Relaxed structures from a DFT study of S on Si's site at the single Shockley stacking fault (4,2) on (0001) in SiC (P63mc)

They can include metastable forms and reference structures, such as a clean host or a free molecule. Learned potentials proposed many of the starting structures, and made any amorphous part.

A guest at one site (C144SSi143), relaxed in r2SCAN:
288
Lattice="9.2357 -5.3322 0 0 10.6644 0 -1.5393 -0.8887 30.214" pbc="T T T"
Si 7.687 -2.667 0.008
Si 6.156 -0.001 0.005
Si 9.231 0.007 0.008
Si 1.454 2.714 0.003
Si 7.687 2.676 0.002
Si 6.144 5.334 -0.001
Si 1.53 8.007 -0.001
Si 4.603 7.999 0.002
C 1.209 2.855 1.752
C 4.593 -2.678 1.897
C 7.614 -2.679 1.9
C -0.013 0.018 1.89
C 3.14 -0.009 1.939
C 6.164 -0.006 1.901
C 4.655 2.615 1.939
C 7.693 2.691 1.897
C 3.055 5.332 1.89
C 6.129 5.311 1.895
C -0.032 5.408 1.9
C 1.542 8.031 1.895
Si 6.117 -3.569 2.522
Si 1.514 -0.865 2.528
Si 4.666 -0.925 2.542
Si 7.705 -0.895 2.511
Si -0.042 1.819 2.483
Si 6.211 1.752 2.542
Si 1.481 4.457 2.483
Si 4.584 4.451 2.528
Si 7.687 4.455 2.519
Si -0.009 7.149 2.522
Si 3.062 7.11 2.519
S 3.281 1.659 2.618
C 6.159 -3.571 4.412
C 1.549 -0.89 4.408
C 4.642 -0.912 4.422
C 7.709 -0.898 4.408
C 3.161 1.728 4.42
C 0.007 1.776 4.393
C 6.188 1.766 4.422
C 1.543 4.436 4.393
C 4.623 4.434 4.408
C 7.703 4.441 4.408
C 0.013 7.114 4.413
C 3.083 7.103 4.408
Si 7.706 -4.448 5.03
Si 3.091 -1.789 5.037
Si 6.18 -1.798 5.042
Si 1.528 0.878 5.017
Si 7.724 0.877 5.042
Si 0.013 3.546 5.028
Si 6.172 3.548 5.037
Si 3.081 3.567 5.017
Si 1.547 6.212 5.03
Si 4.623 6.216 5.038
Si 0.005 8.883 5.038
Si 4.686 0.848 5.065
C 7.71 -4.451 6.921
C 3.09 -1.786 6.923
C 6.173 -1.79 6.929
C 1.563 0.886 6.906
C 4.644 0.872 6.939
C 7.714 0.879 6.929
C 0.013 3.546 6.921
C 3.091 3.533 6.906
C 6.169 3.547 6.923
C 1.552 6.21 6.921
C 4.628 6.21 6.924
C 0.013 8.882 6.924
Si 0.015 -0.006 7.549
Si 1.55 2.659 7.549
Si 3.09 5.32 7.549
Si 4.63 -2.676 7.556
Si 7.712 -2.676 7.557
Si 3.095 -0.011 7.554
Si 6.181 -0.015 7.568
Si 4.634 2.655 7.554
Si 7.71 2.658 7.556
Si 0.015 5.321 7.557
Si 6.171 5.325 7.554
Si 1.551 7.988 7.554
C 4.628 -2.674 9.449
C 7.709 -2.674 9.45
C 0.014 -0.006 9.443
C 3.089 -0.008 9.446
C 1.551 2.658 9.443
C 4.629 2.658 9.446
C 7.707 2.659 9.449
C 0.012 5.324 9.45
C 3.089 5.32 9.443
C 6.169 5.325 9.447
C 1.55 7.989 9.447
C 6.172 -0.01 9.456
Si 7.708 -4.451 10.073
Si 3.089 -1.785 10.073
Si 6.169 -1.787 10.077
Si 1.551 0.882 10.073
Si 4.629 0.881 10.074
Si 7.709 0.881 10.077
Si 0.012 3.547 10.074
Si 3.089 3.546 10.073
Si 6.168 3.548 10.073
Si 1.55 6.212 10.073
Si 4.628 6.212 10.072
Si 0.012 8.88 10.072
C 7.705 -4.451 11.96
C 3.087 -1.783 11.961
C 6.166 -1.785 11.963
C 1.548 0.883 11.96
C 4.626 0.882 11.961
C 7.706 0.883 11.963
C 0.009 3.548 11.961
C 3.087 3.548 11.96
C 6.165 3.548 11.961
C 1.549 6.215 11.96
C 4.626 6.214 11.96
C 0.009 8.882 11.96
Si 6.165 -3.562 12.589
Si 1.547 -0.894 12.589
Si 4.626 -0.895 12.589
Si 7.705 -0.895 12.59
Si 0.008 1.771 12.589
Si 3.086 1.771 12.589
Si 6.165 1.771 12.589
Si 1.547 4.437 12.589
Si 4.625 4.437 12.589
Si 7.704 4.437 12.589
Si 0.009 7.104 12.589
Si 3.087 7.104 12.589
C 6.162 -3.56 14.477
C 1.545 -0.893 14.477
C 4.623 -0.893 14.477
C 7.702 -0.893 14.477
C 0.005 1.773 14.477
C 3.084 1.773 14.477
C 6.162 1.773 14.477
C 1.545 4.439 14.477
C 4.623 4.439 14.477
C 7.702 4.439 14.477
C 0.006 7.105 14.477
C 3.084 7.105 14.477
Si 4.623 -2.67 15.104
Si 7.701 -2.671 15.104
Si 0.005 -0.004 15.104
Si 3.083 -0.004 15.104
Si 6.162 -0.004 15.104
Si 1.544 2.662 15.104
Si 4.623 2.662 15.104
Si 7.701 2.662 15.104
Si 0.005 5.328 15.104
Si 3.083 5.328 15.104
Si 6.162 5.328 15.104
Si 1.544 7.994 15.104
C 4.62 -2.669 16.991
C 7.698 -2.669 16.992
C 0.002 -0.003 16.991
C 3.081 -0.003 16.991
C 6.159 -0.003 16.991
C 1.541 2.663 16.991
C 4.62 2.663 16.991
C 7.699 2.663 16.991
C 0.002 5.33 16.991
C 3.081 5.33 16.991
C 6.159 5.329 16.991
C 1.542 7.996 16.991
Si 7.698 -4.446 17.624
Si 3.08 -1.78 17.624
Si 6.159 -1.78 17.624
Si 1.541 0.886 17.624
Si 4.619 0.886 17.624
Si 7.698 0.886 17.624
Si 0.002 3.552 17.624
Si 3.08 3.552 17.624
Si 6.159 3.552 17.624
Si 1.541 6.219 17.624
Si 4.619 6.219 17.624
Si 0.002 8.885 17.624
C 7.695 -4.444 19.517
C 3.077 -1.778 19.517
C 6.156 -1.778 19.517
C 1.538 0.888 19.517
C 4.616 0.888 19.517
C 7.695 0.888 19.517
C -0.001 3.554 19.517
C 3.077 3.554 19.517
C 6.156 3.554 19.517
C 1.538 6.22 19.517
C 4.616 6.22 19.517
C -0.001 8.886 19.517
Si 4.616 -2.666 20.143
Si 7.695 -2.667 20.143
Si -0.002 -0.001 20.143
Si 3.077 0 20.143
Si 6.155 0 20.143
Si 1.538 2.666 20.143
Si 4.616 2.665 20.143
Si 7.694 2.666 20.143
Si -0.002 5.332 20.143
Si 3.077 5.332 20.143
Si 6.155 5.332 20.143
Si 1.538 7.998 20.143
C 4.613 -2.664 22.03
C 7.692 -2.665 22.029
C -0.004 0.001 22.029
C 3.074 0.001 22.03
C 6.152 0.002 22.03
C 1.535 2.667 22.029
C 4.613 2.666 22.029
C 7.691 2.668 22.029
C -0.005 5.334 22.029
C 3.074 5.334 22.029
C 6.152 5.333 22.029
C 1.535 8 22.029
Si 6.151 -3.553 22.662
Si 1.535 -0.887 22.663
Si 4.612 -0.887 22.664
Si 7.691 -0.887 22.662
Si -0.005 1.779 22.662
Si 3.074 1.778 22.663
Si 6.152 1.779 22.664
Si 1.534 4.445 22.662
Si 4.611 4.444 22.661
Si 7.691 4.445 22.662
Si -0.005 7.113 22.661
Si 3.074 7.111 22.664
C 6.148 -3.551 24.554
C 1.533 -0.885 24.556
C 4.609 -0.885 24.558
C 7.687 -0.884 24.554
C -0.008 1.78 24.554
C 3.071 1.779 24.556
C 6.15 1.781 24.558
C 1.53 4.446 24.555
C 4.607 4.444 24.553
C 7.688 4.448 24.555
C -0.007 7.116 24.553
C 3.071 7.111 24.558
Si 4.609 -2.663 25.184
Si 7.687 -2.662 25.179
Si -0.007 0.004 25.181
Si 3.07 0.004 25.186
Si 6.149 0.004 25.184
Si 1.531 2.668 25.181
Si 4.609 2.668 25.182
Si 7.69 2.672 25.182
Si -0.009 5.34 25.176
Si 3.069 5.333 25.182
Si 6.145 5.334 25.176
Si 1.532 8.002 25.182
C 4.607 -2.661 27.074
C 7.686 -2.661 27.062
C -0.01 0.005 27.068
C 3.065 0.006 27.077
C 6.146 0.005 27.074
C 1.528 2.67 27.068
C 4.607 2.668 27.072
C 7.688 2.675 27.073
C -0.013 5.346 27.057
C 3.065 5.332 27.073
C 6.138 5.334 27.057
C 1.531 8.004 27.072
Si 7.675 -4.444 27.683
Si 3.069 -1.771 27.702
Si 6.15 -1.775 27.7
Si 1.522 0.897 27.704
Si 4.606 0.892 27.702
Si 7.687 0.897 27.697
Si -0.011 3.571 27.683
Si 3.066 3.554 27.699
Si 6.146 3.562 27.695
Si 1.526 6.225 27.695
Si 4.605 6.223 27.697
Si -0.006 8.896 27.699
C 7.663 -4.453 29.548
C -0.009 3.586 29.548
C 3.065 -1.768 29.598
C 6.151 -1.775 29.588
C 1.503 0.908 29.606
C 4.602 0.893 29.598
C 7.684 0.901 29.584
C 3.067 3.549 29.597
C 6.144 3.56 29.584
C 1.527 6.227 29.584
C 4.599 6.223 29.584
C -0.002 8.898 29.597
Si 7.684 -6.206 30.208
Si 1.53 -0.86 30.207
Si 3.048 1.769 30.207
Si 1.519 4.444 30.208

A guest at one site (C144SSi143), relaxed in r2SCAN:
288
Lattice="9.2357 -5.3322 0 0 10.6644 0 -1.5393 -0.8887 30.214" pbc="T T T"
Si 7.7 -2.659 0.001
Si 4.659 2.69 0.034
Si 7.702 2.665 0.003
Si 6.159 5.337 0.003
Si 9.235 5.331 0
Si 1.547 7.998 0.001
C 4.764 2.75 1.836
C 7.69 -2.654 1.895
C 4.61 -2.639 1.891
C -0.011 -0.006 1.89
C 3.05 -0.028 1.905
C 6.172 0.014 1.891
C 1.5 2.655 1.905
C 7.737 2.656 1.895
C 0.02 5.312 1.891
C 3.098 5.338 1.891
C 6.169 5.372 1.895
C 1.547 7.986 1.895
Si 6.156 -3.536 2.517
Si 1.498 -0.914 2.538
Si 4.653 -0.869 2.524
Si 7.704 -0.884 2.517
Si -0.043 1.754 2.538
Si 6.154 1.81 2.493
Si 4.645 4.424 2.493
Si 7.686 4.437 2.51
Si 1.574 4.464 2.524
Si 0.016 7.099 2.516
Si 3.086 7.114 2.517
S 2.649 1.529 2.706
C 6.149 -3.549 4.407
C 1.527 -0.908 4.419
C 4.614 -0.884 4.404
C 7.695 -0.888 4.406
C -0.023 1.777 4.419
C 3.044 1.757 4.448
C 6.163 1.779 4.397
C 1.542 4.438 4.404
C 4.623 4.447 4.397
C 7.691 4.44 4.406
C 0.001 7.1 4.407
C 3.079 7.108 4.406
Si 7.678 -4.448 5.039
Si 3.073 -1.784 5.036
Si 6.158 -1.778 5.034
Si 1.489 0.86 5.048
Si 4.648 0.886 5.021
Si 7.694 0.888 5.028
Si -0.009 3.553 5.036
Si 3.091 3.582 5.021
Si 6.152 3.552 5.028
Si 1.539 6.222 5.034
Si 4.616 6.219 5.028
Si -0.013 8.873 5.039
C 7.685 -4.449 6.926
C 3.073 -1.782 6.921
C 6.15 -1.78 6.92
C 1.519 0.877 6.933
C 4.602 0.889 6.908
C 7.689 0.885 6.919
C 3.071 3.541 6.908
C -0.006 3.552 6.921
C 6.15 3.551 6.92
C 1.534 6.215 6.92
C 4.611 6.216 6.919
C -0.01 8.879 6.926
Si 6.149 -0.003 7.548
Si 4.613 2.663 7.548
Si 3.072 5.326 7.548
Si 4.611 -2.671 7.553
Si 7.689 -2.67 7.553
Si -0.016 -0.009 7.562
Si 3.066 -0.005 7.551
Si 1.529 2.658 7.551
Si 7.687 2.66 7.555
Si -0.007 5.329 7.553
Si 6.148 5.327 7.555
Si 1.532 7.994 7.553
C 4.612 -2.671 9.446
C 7.69 -2.67 9.446
C 3.072 -0.004 9.444
C 6.148 -0.002 9.442
C 1.533 2.662 9.444
C 4.611 2.662 9.443
C 7.689 2.662 9.448
C -0.007 5.329 9.446
C 3.072 5.326 9.442
C 6.15 5.328 9.448
C 1.533 7.994 9.446
C -0.01 -0.006 9.452
Si 7.688 -4.447 10.074
Si 3.073 -1.781 10.071
Si 6.15 -1.781 10.07
Si 1.532 0.884 10.071
Si 4.611 0.885 10.071
Si 7.689 0.885 10.071
Si 3.072 3.55 10.071
Si -0.006 3.551 10.071
Si 6.15 3.551 10.072
Si 1.533 6.216 10.07
Si 4.611 6.216 10.071
Si -0.007 8.882 10.074
C 7.691 -4.446 11.961
C 3.074 -1.78 11.959
C 6.152 -1.78 11.958
C 1.534 0.886 11.959
C 4.613 0.886 11.958
C 7.691 0.885 11.959
C -0.005 3.552 11.959
C 3.074 3.552 11.958
C 6.152 3.551 11.959
C 1.535 6.217 11.958
C 4.612 6.218 11.959
C -0.005 8.883 11.961
Si 6.152 -3.557 12.587
Si 1.535 -0.892 12.587
Si 4.613 -0.891 12.586
Si 7.692 -0.892 12.587
Si -0.005 1.775 12.587
Si 3.074 1.774 12.587
Si 6.152 1.774 12.587
Si 1.535 4.44 12.586
Si 4.613 4.441 12.587
Si 7.691 4.44 12.587
Si -0.005 7.106 12.587
Si 3.074 7.107 12.587
C 6.154 -3.557 14.475
C 1.536 -0.891 14.475
C 4.615 -0.891 14.475
C 7.693 -0.891 14.475
C -0.003 1.775 14.475
C 3.076 1.775 14.475
C 6.154 1.775 14.475
C 1.536 4.441 14.475
C 4.615 4.442 14.475
C 7.693 4.441 14.475
C -0.003 7.107 14.475
C 3.075 7.108 14.475
Si 4.615 -2.668 15.102
Si 7.693 -2.668 15.102
Si -0.003 -0.002 15.102
Si 3.076 -0.002 15.102
Si 6.154 -0.002 15.102
Si 1.537 2.664 15.102
Si 4.615 2.664 15.102
Si 7.694 2.664 15.102
Si -0.003 5.33 15.102
Si 3.076 5.33 15.102
Si 6.154 5.33 15.102
Si 1.536 7.996 15.102
C 4.617 -2.667 16.989
C 7.695 -2.667 16.989
C -0.001 -0.001 16.989
C 3.077 -0.001 16.989
C 6.156 -0.001 16.989
C 1.538 2.665 16.989
C 4.617 2.665 16.989
C 7.695 2.665 16.989
C -0.001 5.331 16.989
C 3.077 5.331 16.989
C 6.156 5.331 16.989
C 1.538 7.997 16.989
Si 7.696 -4.444 17.622
Si 3.078 -1.778 17.622
Si 6.156 -1.778 17.622
Si 1.538 0.888 17.622
Si 4.617 0.888 17.622
Si 7.696 0.888 17.622
Si -0.001 3.554 17.622
Si 3.078 3.554 17.622
Si 6.156 3.554 17.622
Si 1.538 6.22 17.622
Si 4.617 6.22 17.622
Si -0.001 8.886 17.622
C 7.697 -4.443 19.515
C 3.079 -1.777 19.515
C 6.158 -1.777 19.515
C 1.54 0.889 19.515
C 4.619 0.889 19.515
C 7.697 0.889 19.515
C 0.001 3.555 19.515
C 3.079 3.555 19.515
C 6.158 3.555 19.515
C 1.54 6.221 19.515
C 4.619 6.221 19.515
C 0.001 8.887 19.515
Si 4.619 -2.666 20.14
Si 7.698 -2.666 20.14
Si 0.001 0 20.14
Si 3.08 0 20.14
Si 6.158 0.001 20.14
Si 1.54 2.667 20.14
Si 4.619 2.667 20.14
Si 7.698 2.667 20.14
Si 0.001 5.333 20.14
Si 3.08 5.333 20.14
Si 6.158 5.333 20.14
Si 1.54 7.999 20.14
C 4.621 -2.665 22.027
C 7.699 -2.665 22.027
C 0.003 0.001 22.027
C 3.081 0.001 22.027
C 6.16 0.001 22.027
C 1.542 2.667 22.027
C 4.621 2.668 22.027
C 7.699 2.668 22.027
C 0.003 5.334 22.027
C 3.081 5.334 22.027
C 6.16 5.334 22.027
C 1.542 8 22.027
Si 6.16 -3.553 22.66
Si 1.542 -0.887 22.66
Si 4.621 -0.887 22.66
Si 7.7 -0.888 22.659
Si 0.003 1.779 22.66
Si 3.082 1.779 22.659
Si 6.161 1.779 22.66
Si 1.543 4.445 22.66
Si 4.621 4.445 22.66
Si 7.7 4.445 22.661
Si 0.003 7.111 22.66
Si 3.082 7.112 22.659
C 6.161 -3.552 24.554
C 1.544 -0.886 24.553
C 4.623 -0.885 24.553
C 7.702 -0.887 24.552
C 0.005 1.779 24.553
C 3.083 1.78 24.552
C 6.163 1.78 24.552
C 1.545 4.446 24.553
C 4.623 4.447 24.552
C 7.702 4.446 24.555
C 0.005 7.112 24.554
C 3.083 7.114 24.552
Si 4.622 -2.662 25.178
Si 7.701 -2.664 25.179
Si 0.005 0.003 25.181
Si 3.083 0.003 25.178
Si 6.164 0.002 25.177
Si 1.545 2.668 25.178
Si 4.623 2.669 25.178
Si 7.702 2.669 25.18
Si 0.006 5.334 25.178
Si 3.084 5.337 25.177
Si 6.162 5.335 25.18
Si 1.544 8.001 25.179
C 4.623 -2.661 27.067
C 7.703 -2.664 27.067
C 0.008 0.005 27.071
C 3.085 0.004 27.066
C 6.167 0.002 27.061
C 1.546 2.67 27.066
C 4.624 2.669 27.063
C 7.703 2.67 27.07
C 0.008 5.334 27.067
C 3.086 5.339 27.061
C 6.164 5.336 27.07
C 1.545 8.002 27.067
Si 7.703 -4.44 27.696
Si 3.084 -1.772 27.692
Si 6.164 -1.772 27.693
Si 1.551 0.895 27.697
Si 4.628 0.891 27.692
Si 7.704 0.891 27.694
Si 0.007 3.556 27.692
Si 3.086 3.563 27.692
Si 6.16 3.557 27.695
Si 1.547 6.224 27.693
Si 4.623 6.226 27.694
Si 0.006 8.891 27.696
C 7.708 -4.438 29.591
C 3.082 -1.77 29.585
C 6.165 -1.774 29.581
C 1.562 0.902 29.593
C 4.633 0.887 29.565
C 7.707 0.89 29.581
C 0.009 3.554 29.585
C 3.085 3.569 29.565
C 6.16 3.556 29.581
C 1.547 6.225 29.581
C 4.625 6.229 29.581
C 0.01 8.894 29.591
Si 3.084 -3.548 30.21
Si 1.551 -0.865 30.193
Si 4.627 -0.876 30.21
Si 0.026 1.775 30.193
Si -1.531 4.444 30.21
Si 1.555 4.445 30.21

A guest at one site (C144SSi143), relaxed in r2SCAN:
288
Lattice="9.2357 -5.3322 0 0 10.6644 0 -1.5393 -0.8887 30.214" pbc="T T T"
Si 4.612 -2.662 0.016
Si 7.678 -2.67 0.038
Si 3.085 0.019 0.038
Si 6.158 0 0.012
Si 1.559 2.663 0.038
Si 4.624 2.67 0.016
Si 7.71 2.652 0.038
Si 0 5.326 0.016
Si 3.079 5.333 0.012
Si 6.151 5.351 0.038
Si 1.527 7.984 0.038
C 4.617 -2.665 1.905
C 7.696 -2.669 1.913
C 3.076 0.003 1.913
C 6.157 0.001 1.902
C 1.54 2.663 1.913
C 4.62 2.668 1.905
C 7.7 2.668 1.913
C 0 5.331 1.905
C 3.079 5.333 1.902
C 6.16 5.335 1.913
C 1.537 8 1.913
C 0 0.001 2
Si 6.158 -3.555 2.54
Si 1.503 -0.867 2.536
Si 4.615 -0.887 2.536
Si 7.698 -0.892 2.536
Si 0 1.736 2.536
Si 3.078 1.777 2.54
Si 6.16 1.781 2.536
Si 1.539 4.44 2.536
Si 4.622 4.445 2.536
Si 7.733 4.465 2.536
Si 0 7.111 2.54
Si 3.076 7.113 2.536
C 6.158 -3.554 4.423
C 1.552 -0.895 4.436
C 4.62 -0.889 4.421
C 7.697 -0.886 4.421
C 0 1.792 4.436
C 3.078 1.778 4.423
C 6.156 1.777 4.421
C 1.539 4.446 4.421
C 4.617 4.443 4.421
C 7.684 4.437 4.436
C 0 7.111 4.423
C 3.081 7.109 4.421
Si 7.702 -4.446 5.049
Si 6.159 -1.777 5.048
Si 1.535 0.886 5.049
Si 4.617 0.888 5.048
Si 7.696 0.89 5.048
Si 3.078 3.555 5.048
Si 1.54 6.223 5.048
Si 4.619 6.221 5.048
Si 0 8.893 5.049
Si 3.08 -1.777 5.053
Si 0 3.556 5.053
Si 6.157 3.555 5.053
C 7.696 -4.442 6.938
C 3.084 -1.78 6.94
C 6.158 -1.777 6.935
C 1.54 0.89 6.938
C 4.618 0.888 6.935
C 7.696 0.89 6.935
C 0 3.561 6.94
C 3.078 3.555 6.935
C 6.153 3.553 6.94
C 1.54 6.222 6.935
C 4.619 6.221 6.935
C 0 8.887 6.938
Si 4.62 -2.667 7.567
Si 7.698 -2.665 7.566
Si 0 0.001 7.566
Si 3.079 -0.001 7.566
Si 6.157 0.001 7.565
Si 1.538 2.667 7.566
Si 4.616 2.666 7.567
Si 7.696 2.668 7.566
Si 0 5.335 7.567
Si 3.079 5.333 7.565
Si 6.158 5.332 7.566
Si 1.541 8 7.566
C 4.62 -2.666 9.46
C 7.697 -2.665 9.459
C 0 0.001 9.459
C 3.079 0 9.459
C 6.157 0.001 9.458
C 1.539 2.667 9.459
C 4.616 2.666 9.46
C 7.696 2.667 9.459
C 0 5.335 9.46
C 3.079 5.333 9.458
C 6.157 5.332 9.459
C 1.54 7.999 9.459
Si 7.697 -4.443 10.081
Si 3.08 -1.777 10.081
Si 6.158 -1.777 10.082
Si 1.54 0.889 10.081
Si 4.618 0.889 10.082
Si 7.696 0.89 10.082
Si 0 3.556 10.081
Si 3.078 3.555 10.082
Si 6.157 3.555 10.081
Si 1.54 6.222 10.082
Si 4.619 6.221 10.082
Si 0 8.888 10.081
C 7.697 -4.443 11.969
C 3.079 -1.777 11.969
C 6.158 -1.777 11.969
C 1.54 0.889 11.969
C 4.618 0.889 11.969
C 7.696 0.889 11.969
C 0 3.556 11.969
C 3.079 3.556 11.969
C 6.157 3.555 11.969
C 1.54 6.222 11.969
C 4.618 6.221 11.969
C 0 8.888 11.969
Si 6.157 -3.554 12.594
Si 1.54 -0.888 12.594
Si 4.618 -0.888 12.594
Si 7.697 -0.888 12.594
Si 0 1.778 12.594
Si 3.079 1.778 12.594
Si 6.157 1.778 12.594
Si 1.54 4.444 12.594
Si 4.618 4.444 12.594
Si 7.697 4.444 12.594
Si 0 7.11 12.594
Si 3.079 7.11 12.594
C 6.158 -3.554 14.482
C 1.54 -0.888 14.482
C 4.618 -0.888 14.482
C 7.697 -0.888 14.482
C 0 1.778 14.482
C 3.079 1.778 14.482
C 6.158 1.778 14.482
C 1.54 4.444 14.482
C 4.618 4.444 14.482
C 7.697 4.444 14.482
C 0 7.11 14.482
C 3.079 7.11 14.482
Si 4.618 -2.666 15.106
Si 7.697 -2.666 15.106
Si 0 0 15.106
Si 3.079 0 15.106
Si 6.158 0 15.106
Si 1.54 2.667 15.106
Si 4.618 2.667 15.106
Si 7.697 2.667 15.106
Si 0 5.333 15.106
Si 3.079 5.333 15.106
Si 6.158 5.333 15.106
Si 1.54 7.999 15.106
C 4.618 -2.666 16.994
C 7.697 -2.666 16.994
C 0.001 0 16.994
C 3.079 0 16.994
C 6.158 0 16.994
C 1.54 2.666 16.994
C 4.618 2.667 16.994
C 7.697 2.666 16.994
C 0 5.333 16.994
C 3.079 5.333 16.994
C 6.158 5.333 16.994
C 1.54 7.999 16.994
Si 7.697 -4.443 17.623
Si 3.079 -1.777 17.623
Si 6.158 -1.777 17.623
Si 1.54 0.889 17.623
Si 4.618 0.889 17.623
Si 7.697 0.889 17.623
Si 0.001 3.555 17.623
Si 3.079 3.555 17.623
Si 6.158 3.555 17.623
Si 1.54 6.221 17.623
Si 4.618 6.221 17.623
Si 0.001 8.887 17.623
C 7.697 -4.443 19.516
C 3.079 -1.777 19.516
C 6.158 -1.777 19.516
C 1.54 0.889 19.516
C 4.618 0.889 19.516
C 7.697 0.889 19.516
C 0.001 3.555 19.516
C 3.079 3.555 19.516
C 6.158 3.555 19.517
C 1.54 6.221 19.516
C 4.618 6.221 19.516
C 0.001 8.887 19.516
Si 4.618 -2.665 20.138
Si 7.697 -2.665 20.138
Si 0.001 0 20.138
Si 3.08 0 20.138
Si 6.157 0 20.138
Si 1.54 2.667 20.138
Si 4.618 2.666 20.138
Si 7.697 2.666 20.138
Si 0.001 5.332 20.138
Si 3.079 5.332 20.138
Si 6.157 5.333 20.138
Si 1.54 7.998 20.138
C 4.618 -2.665 22.025
C 7.697 -2.664 22.025
C 0.001 0.001 22.026
C 3.08 0 22.025
C 6.157 0 22.025
C 1.54 2.667 22.025
C 4.617 2.666 22.025
C 7.697 2.666 22.026
C 0.001 5.332 22.025
C 3.078 5.332 22.025
C 6.157 5.333 22.026
C 1.541 7.998 22.025
Si 6.157 -3.553 22.654
Si 1.542 -0.889 22.654
Si 4.618 -0.888 22.658
Si 7.697 -0.886 22.655
Si 0.001 1.78 22.654
Si 3.077 1.777 22.655
Si 6.156 1.776 22.654
Si 1.54 4.444 22.658
Si 4.617 4.443 22.654
Si 7.697 4.444 22.654
Si 0.002 7.109 22.654
Si 3.081 7.109 22.655
C 6.157 -3.551 24.546
C 1.543 -0.89 24.546
C 7.697 -0.884 24.548
C 0.001 1.782 24.546
C 3.075 1.775 24.548
C 6.154 1.776 24.546
C 4.615 4.442 24.546
C 7.697 4.444 24.548
C 0.004 7.108 24.546
C 3.083 7.108 24.548
C 4.618 -0.888 24.553
C 1.54 4.444 24.553
Si 4.618 -2.666 25.177
Si 7.697 -2.66 25.166
Si 0.006 0.004 25.161
Si 3.079 0 25.177
Si 6.157 0 25.177
Si 1.54 2.666 25.177
Si 4.613 2.663 25.166
Si 7.697 2.66 25.161
Si 0.001 5.333 25.177
Si 3.079 5.332 25.177
Si 6.152 5.336 25.161
Si 1.545 7.996 25.166
C 0.014 0.008 27.046
C 7.697 2.651 27.046
C 6.144 5.34 27.046
C 4.616 -2.664 27.069
C 7.697 -2.66 27.051
C 3.082 0.001 27.069
C 6.157 -0.002 27.069
C 1.542 2.668 27.069
C 4.613 2.663 27.051
C 0.001 5.33 27.069
C 3.077 5.333 27.069
C 1.545 7.996 27.051
Si 7.697 -4.447 27.641
Si 6.161 3.557 27.641
Si -0.003 8.889 27.641
Si 3.075 -1.776 27.692
Si 6.158 -1.781 27.692
Si 1.544 0.892 27.69
Si 4.622 0.892 27.692
Si 7.697 0.884 27.69
Si 0 3.551 27.692
Si 3.083 3.557 27.692
Si 1.536 6.224 27.692
Si 4.614 6.224 27.69
C 7.697 -4.413 29.543
C 6.132 3.54 29.543
C 0.026 8.873 29.543
C 3.065 -1.775 29.585
C 6.163 -1.79 29.585
C 1.539 0.889 29.587
C 4.627 0.9 29.585
C 7.697 0.889 29.587
C -0.005 3.542 29.585
C 3.093 3.557 29.585
S 7.697 4.444 29.619
C 1.531 6.233 29.585
C 4.619 6.221 29.587
